Relaxed point defects in C5Ta2Al4 (R-3m)

Each is one defect in a periodic cell, named by the atoms that it adds and removes. Nearby atoms may have rearranged, and its site needn't be the most stable one. Unless it was free, the lattice is the bulk crystal's, which may come from another functional.

One interstitial He atom (Al28C35HeTa14), relaxed in r2SCAN with the lattice free:
78
Lattice="-8.1649 -2.8284 0 14.6968 -2.8284 0 24.4946 -4.714 13.3962" pbc="T T T"
Ta -3.276 -3.767 1.176
Ta 0.009 -3.769 1.178
Ta 3.275 -3.765 1.176
Ta 6.525 -3.765 1.178
Ta 9.796 -3.78 1.178
Ta 13.064 -3.771 1.18
Ta 1.634 -0.954 1.176
C 1.62 -4.706 2.561
C 4.899 -4.711 2.563
C 8.178 -4.707 2.561
C 11.428 -4.716 2.563
C 14.7 -4.715 2.563
C 3.266 -1.886 2.567
C 6.531 -1.901 2.561
Al 9.807 -5.656 3.496
Al 13.063 -5.723 3.488
Al 6.589 -5.624 3.488
Al 16.324 -5.649 3.496
Al 4.895 -2.837 3.496
Al 8.165 -2.828 3.497
Al 11.374 -2.795 3.488
He 13.064 -3.771 4.107
C 9.796 -5.659 5.417
C 13.065 -5.67 5.422
C 16.333 -5.657 5.417
C 19.595 -5.654 5.417
C 6.543 -5.649 5.422
C 8.165 -2.828 5.417
C 11.419 -2.823 5.422
Al 16.324 -7.539 5.773
Al 4.898 -4.705 5.775
Al 8.171 -4.711 5.773
Al 11.424 -4.72 5.775
Al 14.705 -4.717 5.775
Al 17.963 -4.714 5.761
Al 21.229 -4.721 5.773
Al 6.536 -5.653 7.611
Al 9.798 -5.659 7.622
Al 13.065 -5.662 7.611
Al 16.332 -5.656 7.622
Al 19.594 -5.655 7.622
Al 22.862 -5.657 7.626
Al 26.122 -5.655 7.611
C 16.327 -7.54 7.963
C 19.595 -7.543 7.954
C 22.865 -7.541 7.963
C 11.432 -4.714 7.954
C 14.697 -4.713 7.954
C 17.963 -4.714 7.961
C 21.228 -4.718 7.963
Al 16.33 -7.542 9.879
Al 19.596 -7.544 9.873
Al 22.862 -7.543 9.879
Al 26.129 -7.542 9.873
Al 14.696 -4.713 9.873
Al 17.963 -4.714 9.879
Al 21.228 -4.714 9.879
C 24.496 -8.485 10.799
C 27.761 -8.485 10.797
C 16.329 -5.656 10.799
C 19.595 -5.658 10.799
C 22.862 -5.657 10.802
C 26.128 -5.657 10.797
C 29.393 -5.657 10.797
Ta 26.129 -9.426 12.184
Ta 29.396 -9.428 12.182
Ta 17.964 -6.602 12.184
Ta 21.228 -6.597 12.182
Ta 24.493 -6.602 12.182
Ta 27.761 -6.6 12.184
Ta 31.024 -6.599 12.184
C 19.595 -7.543 13.377
C 22.862 -7.542 13.381
C 26.128 -7.543 13.377
C 29.394 -7.541 13.377
C 32.66 -7.542 13.379
C 35.926 -7.542 13.381
C 24.495 -4.714 13.381
